Relaxed structures: Cmcm KCuO2(010) on I-42d CuGaSe2(101)

3 cells of KCuO2(010) on 2 of CuGaSe2(101), with [001] along [010]; the film is strained by +3.5% and −4.1% in the plane and +0.2% along its normal. The learned potential PET-MAD placed the film on the substrate, for up to three pairs of terminations. DFT then relaxed up to 6 Å on each side of the interface, with the rest of the substrate held and the rest of the film rigid, and the same atoms of each slab alone.

The interface (44 Cu, 20 Ga, 24 K, 48 O and 40 Se atoms), relaxed in r2SCAN+rVV10:
176
Lattice="5.5943 0 0 0 12.3769 0 0 0 61.44" pbc="T T F"
Se 4.212 5.305 6.635
Se 1.415 11.493 6.635
Se 1.314 2.914 7.646
Se 4.111 9.103 7.646
Ga 2.404 0.838 7.823
Ga 5.201 7.027 7.823
Ga 2.785 4.657 8.419
Ga 5.582 10.845 8.419
Se 4.281 0.423 9.198
Se 1.484 6.612 9.198
Cu 0.112 2.336 9.639
Cu 2.91 8.524 9.639
Se 4.198 4.105 10.336
Se 1.401 10.294 10.336
Cu 5.562 5.978 10.952
Cu 2.765 12.167 10.952
Se 1.393 1.666 11.57
Se 4.191 7.855 11.57
Ga 2.797 3.527 12.211
Ga 0 9.715 12.211
Se 1.377 5.39 12.835
Se 4.174 11.579 12.835
Ga 0 1.065 13.459
Ga 2.797 7.253 13.459
Se 4.196 2.938 14.102
Se 1.399 9.126 14.102
Cu 0 4.791 14.706
Cu 2.797 10.98 14.706
Se 1.42 0.466 15.33
Se 4.217 6.654 15.33
Cu 2.797 2.329 15.954
Cu 0 8.518 15.954
Se 1.399 4.183 16.558
Se 4.196 10.371 16.558
Ga 2.797 6.055 17.201
Ga 0 12.244 17.201
Se 4.174 1.73 17.825
Se 1.377 7.919 17.825
Ga 0 3.593 18.449
Ga 2.797 9.782 18.449
Se 4.196 5.466 19.092
Se 1.399 11.655 19.092
Cu 2.797 1.131 19.696
Cu 0 7.32 19.696
Se 1.42 2.994 20.32
Se 4.217 9.183 20.32
Cu 2.797 4.858 20.944
Cu 0 11.046 20.944
Se 4.196 0.523 21.549
Se 1.399 6.711 21.549
Ga 0 2.396 22.192
Ga 2.797 8.584 22.192
Se 4.174 4.259 22.815
Se 1.377 10.447 22.815
Ga 0 6.122 23.439
Ga 2.797 12.31 23.439
Se 1.399 1.806 24.082
Se 4.196 7.995 24.082
Cu 2.797 3.66 24.687
Cu 0 9.848 24.687
Se 1.42 5.523 25.31
Se 4.217 11.711 25.31
Cu 0.002 1.189 25.925
Cu 2.805 7.381 25.941
Se 4.214 3.05 26.511
Se 1.393 9.224 26.543
Ga 0.004 4.912 27.183
Ga 2.804 11.079 27.173
Se 1.427 0.62 27.757
Se 4.212 6.819 27.802
Ga 2.894 2.457 28.459
Ga 0.118 8.623 28.542
Se 1.51 4.407 29.041
Se 4.293 10.584 29.053
Cu 5.306 0.449 29.301
Cu 2.478 6.678 29.353
Cu 5.589 3.018 29.98
Cu 2.677 9.325 30.011
Se 3.826 1.754 30.528
Se 1.03 7.954 30.65
K 3.868 7.834 32.961
K 3.81 11.91 33.008
K 3.789 3.76 33.13
O 2.45 1.609 34.024
O 5.174 1.616 34.02
O 5.189 5.837 34.043
O 2.461 5.859 34.042
O 2.468 9.85 34.012
O 5.192 9.864 34.015
Cu 1.015 1.624 35.17
Cu 1.028 5.832 35.19
Cu 1.033 9.874 35.162
Cu 3.829 9.869 35.248
Cu 3.813 1.616 35.256
Cu 3.825 5.845 35.277
O 2.38 1.638 36.406
O 5.247 1.638 36.405
O 2.39 5.813 36.424
O 5.26 5.809 36.424
O 2.396 9.891 36.397
O 5.263 9.894 36.398
K 1.025 3.718 37.572
K 1.028 7.858 37.601
K 1.026 11.951 37.579
K 3.823 1.651 38.643
K 3.823 5.776 38.643
K 3.823 9.902 38.643
O 2.454 3.721 39.812
O 5.195 3.705 39.812
O 2.454 7.847 39.812
O 5.195 7.83 39.812
O 2.454 11.973 39.812
O 5.195 11.956 39.812
Cu 1.027 3.714 40.982
Cu 3.825 3.715 41.047
Cu 1.027 7.84 40.982
Cu 3.825 7.841 41.047
Cu 1.027 11.965 40.982
Cu 3.825 11.966 41.047
O 2.398 3.697 42.216
O 5.251 3.714 42.217
O 2.398 7.823 42.216
O 5.251 7.84 42.217
O 2.398 11.949 42.216
O 5.251 11.966 42.217
K 1.026 1.647 43.388
K 1.026 5.772 43.388
K 1.026 9.898 43.388
K 3.823 3.713 44.453
K 3.823 7.839 44.453
K 3.823 11.965 44.453
O 5.195 1.642 45.622
O 2.454 1.659 45.622
O 2.454 5.784 45.622
O 5.195 5.768 45.622
O 2.454 9.91 45.622
O 5.195 9.893 45.622
Cu 1.027 1.651 46.792
Cu 1.027 5.777 46.792
Cu 1.027 9.902 46.792
Cu 3.825 1.652 46.856
Cu 3.825 5.778 46.856
Cu 3.825 9.903 46.856
O 2.398 1.635 48.026
O 5.251 1.651 48.026
O 2.398 5.76 48.026
O 5.251 5.777 48.026
O 2.398 9.886 48.026
O 5.251 9.903 48.026
K 1.026 3.709 49.197
K 1.026 7.835 49.197
K 1.026 11.961 49.197
K 3.827 1.644 50.252
K 3.827 5.769 50.252
K 3.827 9.895 50.252
O 2.459 3.706 51.419
O 5.187 3.705 51.42
O 2.459 7.832 51.419
O 5.187 7.831 51.42
O 2.459 11.957 51.419
O 5.187 11.957 51.42
Cu 1.026 3.704 52.57
Cu 1.026 7.83 52.57
Cu 1.026 11.955 52.57
Cu 3.823 3.707 52.656
Cu 3.823 7.832 52.656
Cu 3.823 11.958 52.656
O 2.39 3.698 53.804
O 5.256 3.697 53.804
O 2.39 7.824 53.804
O 5.256 7.823 53.804
O 2.39 11.949 53.804
O 5.256 11.949 53.804
K 1.023 1.637 54.813
K 1.023 5.763 54.813
K 1.023 9.889 54.813

The strained slab of Cmcm KCuO2(010) alone (24 Cu, 24 K and 48 O atoms), relaxed in r2SCAN+rVV10:
96
Lattice="5.5943 0 0 0 12.3769 0 0 0 35.84" pbc="T T F"
K 3.825 3.71 7.026
K 3.825 7.836 7.026
K 3.825 11.962 7.026
O 2.464 1.645 8.035
O 5.191 1.647 8.035
O 2.464 5.771 8.035
O 5.191 5.773 8.035
O 2.464 9.897 8.035
O 5.191 9.899 8.035
Cu 1.03 1.65 9.184
Cu 1.03 5.776 9.184
Cu 1.03 9.902 9.184
Cu 3.827 1.649 9.27
Cu 3.827 5.775 9.27
Cu 3.827 9.9 9.27
O 2.394 1.645 10.42
O 5.261 1.645 10.42
O 2.394 5.771 10.42
O 5.261 5.771 10.42
O 2.394 9.896 10.42
O 5.261 9.897 10.42
K 1.031 3.711 11.586
K 1.031 7.836 11.586
K 1.031 11.962 11.586
K 3.828 1.651 12.644
K 3.828 5.777 12.644
K 3.828 9.902 12.644
O 2.458 3.722 13.813
O 5.2 3.705 13.813
O 2.458 7.847 13.813
O 5.2 7.831 13.813
O 2.458 11.973 13.813
O 5.2 11.956 13.813
Cu 1.032 3.714 14.983
Cu 3.829 3.715 15.047
Cu 1.032 7.84 14.983
Cu 3.829 7.841 15.047
Cu 1.032 11.965 14.983
Cu 3.829 11.967 15.047
O 2.403 3.698 16.217
O 5.256 3.715 16.218
O 2.403 7.823 16.217
O 5.256 7.84 16.218
O 2.403 11.949 16.217
O 5.256 11.966 16.218
K 1.031 1.647 17.388
K 1.031 5.773 17.388
K 1.031 9.898 17.388
K 3.828 3.714 18.453
K 3.828 7.839 18.453
K 3.828 11.965 18.453
O 5.2 1.642 19.622
O 2.458 1.659 19.622
O 2.458 5.785 19.622
O 5.2 5.768 19.622
O 2.458 9.91 19.622
O 5.2 9.893 19.622
Cu 1.032 1.651 20.793
Cu 1.032 5.777 20.793
Cu 1.032 9.903 20.793
Cu 3.829 1.653 20.857
Cu 3.829 5.778 20.857
Cu 3.829 9.904 20.857
O 2.403 1.635 22.026
O 5.256 1.652 22.027
O 2.403 5.761 22.026
O 5.256 5.777 22.027
O 2.403 9.886 22.026
O 5.256 9.903 22.027
K 1.031 3.71 23.198
K 1.031 7.835 23.198
K 1.031 11.961 23.198
K 3.832 1.644 24.252
K 3.832 5.77 24.252
K 3.832 9.895 24.252
O 2.463 3.706 25.42
O 5.192 3.705 25.42
O 2.463 7.832 25.42
O 5.192 7.831 25.42
O 2.463 11.958 25.42
O 5.192 11.957 25.42
Cu 1.031 3.704 26.571
Cu 1.031 7.83 26.571
Cu 1.031 11.956 26.571
Cu 3.827 3.707 26.656
Cu 3.827 7.832 26.656
Cu 3.827 11.958 26.656
O 2.394 3.698 27.805
O 5.26 3.697 27.805
O 2.394 7.824 27.805
O 5.26 7.823 27.805
O 2.394 11.949 27.805
O 5.26 11.949 27.805
K 1.028 1.638 28.814
K 1.028 5.763 28.814
K 1.028 9.889 28.814

The interface (44 Cu, 20 Ga, 24 K, 48 O and 40 Se atoms), relaxed in r2SCAN+rVV10:
176
Lattice="5.5943 0 0 0 12.3769 0 0 0 61.44" pbc="T T F"
Se 3.815 1.667 6.631
Se 1.018 7.855 6.631
Cu 5.514 0.382 7.322
Cu 2.717 6.571 7.322
Cu 5.272 2.949 7.917
Cu 2.475 9.137 7.917
Se 4.3 5.226 8.214
Se 1.503 11.415 8.214
Ga 2.882 1.01 8.723
Ga 0.085 7.199 8.723
Se 1.42 2.841 9.468
Se 4.217 9.029 9.468
Ga 2.802 4.752 10.065
Ga 0.004 10.941 10.065
Se 4.192 0.419 10.703
Se 1.395 6.607 10.703
Cu 5.589 2.265 11.306
Cu 2.792 8.454 11.306
Se 4.217 4.126 11.93
Se 1.42 10.314 11.93
Cu 0 5.989 12.554
Cu 2.797 12.177 12.554
Se 1.399 1.654 13.158
Se 4.196 7.842 13.158
Ga 2.797 3.527 13.801
Ga 0 9.715 13.801
Se 1.377 5.39 14.425
Se 4.174 11.579 14.425
Ga 0 1.065 15.049
Ga 2.797 7.253 15.049
Se 4.196 2.938 15.692
Se 1.399 9.126 15.692
Cu 0 4.791 16.297
Cu 2.797 10.98 16.297
Se 1.42 0.466 16.92
Se 4.217 6.654 16.92
Cu 2.797 2.329 17.544
Cu 0 8.518 17.544
Se 1.399 4.183 18.149
Se 4.196 10.371 18.149
Ga 2.797 6.055 18.792
Ga 0 12.244 18.792
Se 4.174 1.73 19.415
Se 1.377 7.919 19.415
Ga 0 3.593 20.039
Ga 2.797 9.782 20.039
Se 4.196 5.466 20.682
Se 1.399 11.655 20.682
Cu 2.797 1.131 21.287
Cu 0 7.32 21.287
Se 1.42 2.994 21.91
Se 4.217 9.183 21.91
Cu 2.797 4.858 22.534
Cu 0 11.046 22.534
Se 4.196 0.523 23.139
Se 1.399 6.711 23.139
Ga 0 2.396 23.782
Ga 2.797 8.584 23.782
Se 4.174 4.259 24.406
Se 1.377 10.447 24.406
Ga 0 6.122 25.029
Ga 2.797 12.31 25.029
Se 1.394 1.794 25.687
Se 4.202 7.987 25.675
Cu 2.8 3.65 26.298
Cu 5.586 9.857 26.294
Se 1.409 5.517 26.907
Se 4.221 11.737 26.897
Cu 0.116 1.137 27.635
Cu 2.911 7.279 27.582
Se 1.526 9.208 28.011
Se 4.268 3.03 28.082
Ga 0.007 4.984 28.824
Ga 2.811 11.171 28.794
Ga 2.353 2.612 29.417
Ga 5.244 8.791 29.353
Se 1.326 0.504 29.61
Se 4.124 6.734 29.573
Se 4.269 10.51 30.547
Se 1.33 4.286 30.662
K 3.829 4.297 32.965
K 3.548 8.358 33.023
K 3.608 0.167 33.062
O 5.042 2.227 34.021
O 2.32 2.277 34.015
O 2.307 6.276 34.034
O 5.035 6.343 34.033
O 2.254 10.449 34.034
O 4.979 10.435 34.031
Cu 0.883 2.237 35.165
Cu 0.873 6.309 35.181
Cu 0.821 10.442 35.18
Cu 3.679 2.246 35.252
Cu 3.67 6.306 35.265
Cu 3.619 10.439 35.265
O 2.244 2.224 36.4
O 5.112 2.215 36.401
O 2.236 6.307 36.414
O 5.102 6.319 36.414
O 2.187 10.445 36.415
O 5.054 10.442 36.413
K 0.856 0.145 37.574
K 0.864 4.264 37.594
K 0.854 8.38 37.586
K 3.655 2.189 38.644
K 3.655 6.315 38.644
K 3.655 10.44 38.644
O 2.285 0.134 39.813
O 5.027 0.117 39.813
O 5.027 4.243 39.813
O 2.285 4.26 39.813
O 2.285 8.385 39.813
O 5.027 8.369 39.813
Cu 0.858 0.127 40.983
Cu 3.656 0.128 41.048
Cu 0.858 4.252 40.983
Cu 3.656 4.253 41.048
Cu 0.858 8.378 40.983
Cu 3.656 8.379 41.048
O 2.23 0.11 42.217
O 5.082 0.127 42.218
O 2.23 4.236 42.217
O 5.082 4.253 42.218
O 2.23 8.361 42.217
O 5.082 8.378 42.218
K 0.858 2.185 43.389
K 0.858 6.311 43.389
K 0.858 10.436 43.389
K 3.655 0.126 44.454
K 3.655 4.252 44.454
K 3.655 8.377 44.454
O 2.285 2.197 45.623
O 5.027 2.18 45.623
O 2.285 6.323 45.623
O 5.027 6.306 45.623
O 2.285 10.448 45.623
O 5.027 10.432 45.623
Cu 0.858 2.189 46.793
Cu 0.858 6.315 46.793
Cu 0.858 10.441 46.793
Cu 3.656 2.191 46.857
Cu 3.656 6.316 46.857
Cu 3.656 10.442 46.857
O 2.23 2.173 48.027
O 5.082 2.19 48.027
O 2.23 6.299 48.027
O 5.082 6.316 48.027
O 2.23 10.424 48.027
O 5.082 10.441 48.027
K 0.858 0.122 49.198
K 0.858 4.248 49.198
K 0.858 8.373 49.198
K 3.659 2.182 50.253
K 3.659 6.308 50.253
K 3.659 10.433 50.253
O 2.29 0.119 51.42
O 5.019 0.118 51.421
O 2.29 4.244 51.42
O 5.019 4.244 51.421
O 2.29 8.37 51.42
O 5.019 8.369 51.421
Cu 0.857 0.117 52.571
Cu 0.857 4.242 52.571
Cu 0.857 8.368 52.571
Cu 3.654 0.119 52.657
Cu 3.654 4.245 52.657
Cu 3.654 8.371 52.657
O 2.221 0.111 53.805
O 5.087 0.11 53.805
O 2.221 4.236 53.805
O 5.087 4.236 53.805
O 2.221 8.362 53.805
O 5.087 8.361 53.805
K 0.855 2.176 54.814
K 0.855 6.302 54.814
K 0.855 10.427 54.814
